Relaxed structures from a DFT study of an O vacancy near the interface of nitrided SiO2 on the polar faces of 4H-SiC

They can include metastable forms and reference structures, such as a clean host or a free molecule. Learned potentials proposed many of the starting structures, and made any amorphous part.

A periodic cell (C83H3N13O61Si122, charge -2), relaxed in HSE06:
282
Lattice="11.0972 0 0 -0.4268 11.089 0 -0.4669 -0.38 26.8402" pbc="T T T"
C 7.998 0.706 0.571
C 2.042 2.056 0.739
C 3.331 7.295 0.718
C 0.229 7.939 0.698
C 10.142 2.932 0.833
C 6.334 6.566 0.834
C 1.226 5.06 0.895
N 8.385 8.803 0.915
N 5.424 9.567 0.913
N 10.559 10.968 0.932
N 5.023 1.383 0.958
N 7.116 3.62 0.989
N 4.204 4.293 0.991
N 9.258 5.821 1.037
N 2.469 10.251 0.978
Si 9.742 1.132 1.329
Si 5.096 7.801 1.302
Si 2.025 8.541 1.342
Si 10.05 9.278 1.308
Si 7.113 10.005 1.272
Si 1.595 0.322 1.383
Si 6.695 1.927 1.367
Si 3.781 2.609 1.373
Si 0.78 3.332 1.442
Si 8.782 4.144 1.444
Si 5.877 4.88 1.351
Si 2.97 5.524 1.429
Si 7.979 7.058 1.357
Si 4.165 10.751 1.388
Si -0.161 6.248 1.485
C 9.695 1.135 3.238
C 10.141 9.241 3.23
C 7.141 10.035 3.211
C 1.59 0.382 3.276
C 6.722 1.864 3.263
C 3.724 2.599 3.278
C 0.758 3.337 3.315
C 8.842 4.092 3.32
C 5.864 4.831 3.292
C 2.895 5.571 3.311
C -0.107 6.292 3.342
C 8.006 7.069 3.291
C 4.988 7.803 3.252
C 2.004 8.503 3.251
C 4.152 10.743 3.28
Si 6.289 0.146 3.886
Si 3.301 0.88 3.9
Si 0.311 1.608 3.893
Si 8.416 2.361 3.896
Si 5.441 3.114 3.891
Si 2.469 3.84 3.916
Si 10.555 4.567 3.928
Si 7.556 5.346 3.906
Si 4.606 6.075 3.899
Si 1.606 6.791 3.912
Si 9.693 7.54 3.909
Si 6.708 8.293 3.861
Si 3.721 9.012 3.884
Si 0.734 9.739 3.88
Si 8.848 10.485 3.853
C 6.284 0.143 5.796
C 3.298 0.881 5.802
C 0.309 1.612 5.792
C 8.421 2.355 5.796
C 5.441 3.098 5.796
C 2.456 3.84 5.809
C 10.558 4.574 5.815
C 7.565 5.33 5.807
C 4.59 6.067 5.804
C 1.598 6.797 5.812
C 9.701 7.543 5.808
C 6.706 8.288 5.785
C 3.714 9.015 5.8
C 0.735 9.741 5.787
C 8.846 10.483 5.768
Si 1.59 0.375 6.397
Si 9.697 1.113 6.392
Si 6.713 1.866 6.412
Si 3.739 2.607 6.407
Si 0.745 3.341 6.406
Si 8.838 4.092 6.399
Si 5.861 4.83 6.412
Si 2.888 5.57 6.411
Si -0.118 6.31 6.408
Si 7.988 7.054 6.411
Si 5.003 7.789 6.412
Si 2.015 8.519 6.425
Si 10.127 9.261 6.411
Si 7.137 10.001 6.404
Si 4.148 10.736 6.415
C 1.591 0.369 8.285
C 9.696 1.108 8.279
C 6.713 1.868 8.312
C 3.74 2.609 8.295
C 0.743 3.342 8.297
C 8.833 4.094 8.282
C 5.855 4.826 8.313
C 2.885 5.567 8.299
C -0.126 6.313 8.293
C 7.988 7.049 8.316
C 4.999 7.782 8.315
C 2.01 8.515 8.331
C 10.126 9.265 8.313
C 7.133 10 8.307
C 4.146 10.734 8.32
Si -0.111 -0.101 8.931
Si 7.992 0.634 8.93
Si 5.004 1.372 8.936
Si 2.042 2.083 8.883
Si 10.098 2.843 8.861
Si 7.137 3.599 8.93
Si 4.152 4.333 8.943
Si 1.171 5.102 8.886
Si 9.274 5.809 8.928
Si 6.278 6.551 8.939
Si 0.297 8.026 8.95
Si 8.418 8.776 8.935
Si 5.426 9.499 8.942
Si 3.295 7.284 8.953
Si 2.436 10.24 8.952
C 2.05 2.071 10.748
C 10.088 2.84 10.714
C -0.105 -0.092 10.841
C 7.992 0.638 10.831
C 4.996 1.371 10.835
C 7.142 3.603 10.83
C 1.17 5.113 10.752
C 9.276 5.805 10.835
C 6.279 6.549 10.84
C 8.418 8.784 10.834
C 5.417 9.487 10.848
C 4.151 4.334 10.857
C 3.283 7.274 10.865
C 0.282 8.021 10.863
C 2.426 10.233 10.867
Si 0.736 3.339 11.137
Si 9.712 1.148 11.432
Si 6.704 1.878 11.435
Si 8.869 4.068 11.434
Si 7.994 7.052 11.431
Si 7.123 10.004 11.448
Si 1.593 0.399 11.498
Si 3.709 2.606 11.456
Si 5.869 4.827 11.474
Si 2.848 5.545 11.488
Si -0.118 6.281 11.486
Si 4.989 7.755 11.49
Si 1.987 8.498 11.484
Si 10.121 9.285 11.473
Si 4.143 10.729 11.457
C 0.735 3.333 12.863
C 9.729 1.175 13.333
C 6.686 1.889 13.306
C 8 7.064 13.297
C 7.111 10.014 13.335
C 4.138 10.713 13.348
C 3.689 2.617 13.366
C 8.904 4.053 13.357
C 5.907 4.835 13.391
C 2.825 5.505 13.428
C -0.129 6.255 13.442
C 4.969 7.723 13.415
C 1.966 8.486 13.371
C 10.113 9.317 13.385
C 1.592 0.42 13.488
Si 6.257 0.166 13.937
Si 0.36 1.844 13.886
Si 8.407 2.36 13.923
Si 2.212 3.739 13.878
Si -0.372 4.386 13.893
Si 7.666 5.337 13.92
Si 3.681 8.983 13.928
Si 8.803 10.559 13.941
Si 3.336 0.892 13.994
Si 5.424 3.132 13.987
Si 9.676 7.588 13.959
Si 6.7 8.268 13.963
Si 4.553 5.961 14.056
Si 1.564 6.733 14.085
Si 0.719 9.745 14.067
C 0.736 3.302 15.176
H 6.715 8.267 15.443
O 7.951 5.467 15.532
O 3.477 8.936 15.549
O 3.64 0.974 15.614
O 8.388 2.189 15.562
O 8.548 10.744 15.575
N 6.3 0.415 15.677
N 5.38 3.107 15.747
O 4.55 5.668 15.694
N 9.496 7.791 15.67
N 0.735 9.427 15.81
N 1.621 6.792 15.863
Si 7.917 0.756 16.193
Si 5.056 1.469 16.279
H 0.721 3.274 16.264
Si 2.124 8.431 16.292
Si 8.974 6.336 16.436
Si 5.015 4.494 16.743
O 10.345 5.457 16.689
Si -0.622 8.788 16.699
Si 0.595 6.26 17.187
O 6.117 5.182 17.72
O 8.2 6.778 17.75
O 0.02 7.69 17.713
O 7.902 0.861 17.768
O 3.921 3.912 17.828
O 2.582 8.413 17.814
O 9.796 9.713 17.832
O 4.894 1.503 17.886
O 1.121 5.655 18.611
Si 6.867 6.351 18.555
Si 3.987 2.563 18.747
O 5.948 7.676 18.707
O 0.252 0.676 18.859
O 2.5 1.966 18.928
Si 10.006 10.477 19.244
Si 7.604 0.374 19.278
O 6.006 10.338 19.302
O 2.032 10.406 19.338
Si 2.447 8.843 19.356
Si 1.709 0.733 19.573
Si 5.521 8.839 19.761
O 8.548 10.803 19.77
O 7.44 5.816 19.949
Si 0.649 6.365 20.049
O 3.927 8.791 19.979
O 7.42 1.723 20.131
O 10.11 6.195 20.133
O 1.399 7.831 20.069
O 4.623 2.726 20.197
O -0.383 9.836 20.586
Si 8.777 5.52 20.823
O 8.866 3.885 20.912
O 6.222 8.478 21.148
O 1.444 0.857 21.172
Si 7.862 2.691 21.372
O 1.154 5.66 21.401
Si 5.058 2.552 21.748
O 6.474 3.333 21.909
Si 0.222 10.691 21.862
O 5.461 1.02 22.153
O 7.658 10.354 22.186
O 8.564 6.14 22.275
O 8.597 1.801 22.509
Si 6.626 9.164 22.541
O 3.806 2.869 22.683
O 10.535 0.098 22.78
O 1.262 9.921 22.826
Si 8.968 0.309 23.024
Si 1.243 5.723 23.019
O 5.358 9.807 23.286
Si 4.88 5.775 23.416
O 1.735 4.27 23.474
O 2.168 6.91 23.544
O 7.327 8.102 23.467
Si 5.298 0.22 23.553
Si 7.706 6.545 23.6
O -0.174 6.024 23.732
O 3.741 0.189 23.892
O 6.498 5.568 23.855
Si 3.126 3.603 23.963
Si 2.067 10.315 24.197
O 4.585 7.206 24.368
O 8.624 -0.001 24.588
O 4.175 4.638 24.555
O 6.153 0.86 24.793
Si 3.073 7.465 24.766
O 8.662 6.57 24.89
O 2.623 9.015 24.934
O 2.609 2.518 25.066
Si 10.128 6.025 25.132
O 1.534 0.094 25.165
O -0.064 2.11 25.247
O 8.287 2.346 25.375
Si 7.607 0.857 25.535
O 9.982 4.445 25.515
Si 1.427 1.625 25.698
Si 9.742 2.889 25.856
O 2.658 6.717 26.156
O -0.24 7.101 26.151
H 0.798 4.684 26.646

A periodic cell (C83H3N13O61Si122, charge -1, net moment 1 μB), relaxed in HSE06:
282
Lattice="11.0972 0 0 -0.4268 11.089 0 -0.4669 -0.38 26.8402" pbc="T T T"
C 7.994 0.711 0.568
C 2.038 2.056 0.739
C 3.321 7.294 0.735
C 0.232 7.946 0.716
C 10.139 2.939 0.825
C 6.326 6.566 0.812
C 1.22 5.062 0.895
N 8.382 8.803 0.909
N 5.418 9.566 0.906
N 10.556 10.971 0.927
N 5.019 1.385 0.954
N 7.111 3.624 0.982
N 4.198 4.295 0.984
N 9.256 5.826 1.024
N 2.465 10.25 0.974
Si 9.739 1.135 1.33
Si 5.092 7.803 1.313
Si 10.045 9.282 1.315
Si 7.109 10.006 1.274
Si 1.59 0.319 1.391
Si 6.691 1.93 1.37
Si 3.779 2.609 1.381
Si 0.774 3.335 1.447
Si 8.777 4.149 1.445
Si 5.872 4.881 1.362
Si 2.962 5.521 1.441
Si 7.974 7.061 1.358
Si 2.019 8.546 1.362
Si 4.162 10.753 1.393
Si -0.166 6.252 1.495
C 9.691 1.138 3.234
C 10.136 9.243 3.23
C 7.137 10.037 3.207
C 1.587 0.383 3.276
C 6.719 1.866 3.261
C 3.72 2.6 3.278
C 0.754 3.338 3.314
C 8.839 4.095 3.316
C 5.86 4.834 3.29
C 2.891 5.572 3.314
C -0.112 6.293 3.344
C 8 7.069 3.285
C 4.985 7.803 3.251
C 2.002 8.505 3.258
C 4.149 10.744 3.28
Si 6.286 0.148 3.889
Si 3.298 0.88 3.904
Si 0.307 1.609 3.897
Si 8.413 2.363 3.897
Si 5.438 3.114 3.894
Si 2.464 3.84 3.922
Si 10.551 4.568 3.932
Si 7.553 5.347 3.91
Si 4.602 6.076 3.905
Si 1.601 6.792 3.92
Si 9.688 7.542 3.912
Si 6.705 8.295 3.864
Si 3.72 9.014 3.891
Si 0.729 9.741 3.887
Si 8.844 10.488 3.855
C 6.282 0.144 5.795
C 3.295 0.882 5.802
C 0.305 1.613 5.791
C 8.418 2.357 5.794
C 5.438 3.1 5.795
C 2.453 3.841 5.809
C 10.555 4.574 5.815
C 7.562 5.331 5.806
C 4.587 6.068 5.804
C 1.595 6.797 5.814
C 9.696 7.544 5.807
C 6.703 8.289 5.784
C 3.712 9.016 5.8
C 0.732 9.742 5.788
C 8.843 10.485 5.766
Si 1.587 0.376 6.4
Si 9.694 1.115 6.394
Si 6.71 1.867 6.414
Si 3.736 2.608 6.411
Si 0.742 3.342 6.41
Si 8.835 4.093 6.402
Si 5.858 4.831 6.416
Si 2.885 5.57 6.415
Si -0.122 6.311 6.411
Si 7.984 7.055 6.415
Si 5 7.79 6.416
Si 2.013 8.52 6.429
Si 10.122 9.262 6.413
Si 7.134 10.002 6.406
Si 4.146 10.737 6.418
C 1.588 0.37 8.285
C 9.693 1.109 8.278
C 6.71 1.869 8.311
C 3.738 2.61 8.295
C 0.74 3.342 8.297
C 8.83 4.095 8.282
C 5.853 4.827 8.314
C 2.883 5.568 8.3
C -0.129 6.314 8.294
C 7.985 7.05 8.316
C 4.996 7.783 8.316
C 2.008 8.516 8.331
C 10.123 9.266 8.313
C 7.131 10 8.307
C 4.144 10.734 8.32
Si -0.113 -0.1 8.932
Si 7.989 0.635 8.93
Si 5.001 1.373 8.937
Si 2.04 2.084 8.884
Si 10.095 2.844 8.862
Si 7.135 3.599 8.932
Si 4.149 4.334 8.945
Si 1.168 5.102 8.888
Si 9.271 5.81 8.929
Si 6.276 6.552 8.941
Si 8.415 8.777 8.936
Si 5.424 9.5 8.944
Si 3.292 7.285 8.955
Si 0.294 8.027 8.951
Si 2.433 10.241 8.954
C 2.048 2.072 10.748
C 10.086 2.84 10.714
C -0.108 -0.092 10.841
C 7.99 0.639 10.831
C 4.995 1.371 10.835
C 7.14 3.603 10.83
C 1.168 5.114 10.753
C 9.274 5.805 10.835
C 6.277 6.55 10.841
C 8.416 8.784 10.834
C 5.415 9.488 10.848
C 4.149 4.334 10.857
C 3.281 7.275 10.866
C 0.28 8.022 10.863
C 2.424 10.233 10.868
Si 0.734 3.339 11.138
Si 9.71 1.149 11.431
Si 6.702 1.878 11.434
Si 8.867 4.068 11.434
Si 7.992 7.052 11.431
Si 7.121 10.004 11.448
Si 1.591 0.399 11.498
Si 3.707 2.606 11.456
Si 5.867 4.827 11.474
Si 2.847 5.545 11.488
Si -0.12 6.281 11.486
Si 4.987 7.755 11.491
Si 1.985 8.499 11.484
Si 10.118 9.285 11.473
Si 4.141 10.73 11.456
C 0.734 3.332 12.863
C 9.727 1.175 13.333
C 6.684 1.888 13.306
C 7.999 7.063 13.299
C 7.11 10.013 13.335
C 4.136 10.713 13.348
C 3.688 2.617 13.367
C 8.903 4.053 13.356
C 5.906 4.835 13.392
C 2.825 5.505 13.43
C -0.13 6.255 13.443
C 4.968 7.724 13.416
C 1.965 8.487 13.373
C 10.11 9.316 13.386
C 1.59 0.42 13.489
Si 6.255 0.164 13.934
Si 0.359 1.844 13.886
Si 8.406 2.36 13.921
Si 2.21 3.738 13.879
Si -0.373 4.385 13.891
Si 7.664 5.336 13.919
Si 3.681 8.985 13.927
Si 8.802 10.559 13.939
Si 3.333 0.892 13.993
Si 5.422 3.131 13.983
Si 9.675 7.586 13.956
Si 6.699 8.268 13.963
Si 4.553 5.963 14.055
Si 1.563 6.733 14.081
Si 0.715 9.746 14.065
C 0.734 3.302 15.177
H 6.715 8.267 15.444
O 7.95 5.462 15.535
O 3.638 0.973 15.616
O 8.387 2.19 15.561
O 3.478 8.941 15.55
O 8.549 10.742 15.575
N 6.299 0.412 15.677
N 5.378 3.105 15.747
O 4.558 5.673 15.698
N 9.497 7.783 15.672
N 0.729 9.429 15.813
N 1.623 6.796 15.863
Si 7.917 0.755 16.183
Si 5.055 1.465 16.273
H 0.718 3.273 16.264
Si 2.122 8.438 16.283
Si 8.981 6.326 16.431
Si 5.018 4.491 16.734
O 10.352 5.45 16.695
Si -0.625 8.781 16.698
Si 0.6 6.262 17.179
O 6.12 5.167 17.729
O 0.018 7.687 17.721
O 7.903 0.86 17.763
O 3.921 3.917 17.828
O 8.218 6.757 17.76
O 2.572 8.427 17.812
O 9.781 9.7 17.836
O 4.892 1.498 17.884
Si 6.877 6.339 18.544
O 1.132 5.658 18.611
Si 3.984 2.563 18.73
O 5.958 7.663 18.707
O 0.257 0.667 18.847
O 2.498 1.974 18.936
Si 10.001 10.476 19.233
Si 7.605 0.373 19.264
Si 2.447 8.85 19.349
O 6.015 10.328 19.309
O 2.046 10.414 19.365
Si 1.707 0.737 19.57
Si 5.52 8.831 19.744
O 8.979 -0.262 19.779
O 7.439 5.816 19.96
Si 0.664 6.37 20.036
O 3.928 8.772 19.974
O 7.392 1.718 20.127
O 10.126 6.187 20.15
O 1.407 7.835 20.079
O 4.618 2.733 20.191
O -0.389 9.834 20.58
Si 8.789 5.502 20.8
O 8.877 3.87 20.896
O 1.427 0.87 21.17
O 6.191 8.456 21.151
Si 7.869 2.679 21.354
O 1.188 5.668 21.398
Si 5.083 2.536 21.72
Si 0.211 10.695 21.848
O 6.482 3.344 21.896
O 5.449 1.015 22.154
O 7.666 10.319 22.194
O 8.574 6.097 22.275
O 8.581 1.782 22.496
Si 6.607 9.158 22.529
O 3.876 2.974 22.677
O 10.531 0.09 22.782
O 1.259 9.922 22.81
Si 8.964 0.297 23.024
Si 1.278 5.738 23.008
O 5.344 9.799 23.287
O 1.775 4.288 23.481
O 2.323 6.855 23.5
O 7.25 8.053 23.457
Si 5.296 0.218 23.56
Si 7.774 6.553 23.594
Si 4.987 5.769 23.84
O -0.098 6.089 23.758
O 3.734 0.202 23.882
O 6.577 5.528 23.918
Si 3.12 3.563 23.974
Si 2.052 10.334 24.176
O 4.62 7.216 24.516
O 8.613 -0.006 24.586
O 4.179 4.589 24.641
O 6.153 0.867 24.785
Si 3.049 7.485 24.802
O 8.718 6.621 24.872
O 2.622 9.024 24.898
O 2.615 2.482 25.05
Si 10.172 6.043 25.15
O 1.519 0.091 25.154
O -0.057 2.13 25.237
O 8.292 2.349 25.358
Si 7.608 0.861 25.542
O 9.984 4.457 25.474
Si 1.413 1.614 25.713
Si 9.743 2.9 25.853
O 2.639 6.72 26.16
O -0.214 7.119 26.164
H 0.795 4.682 26.647
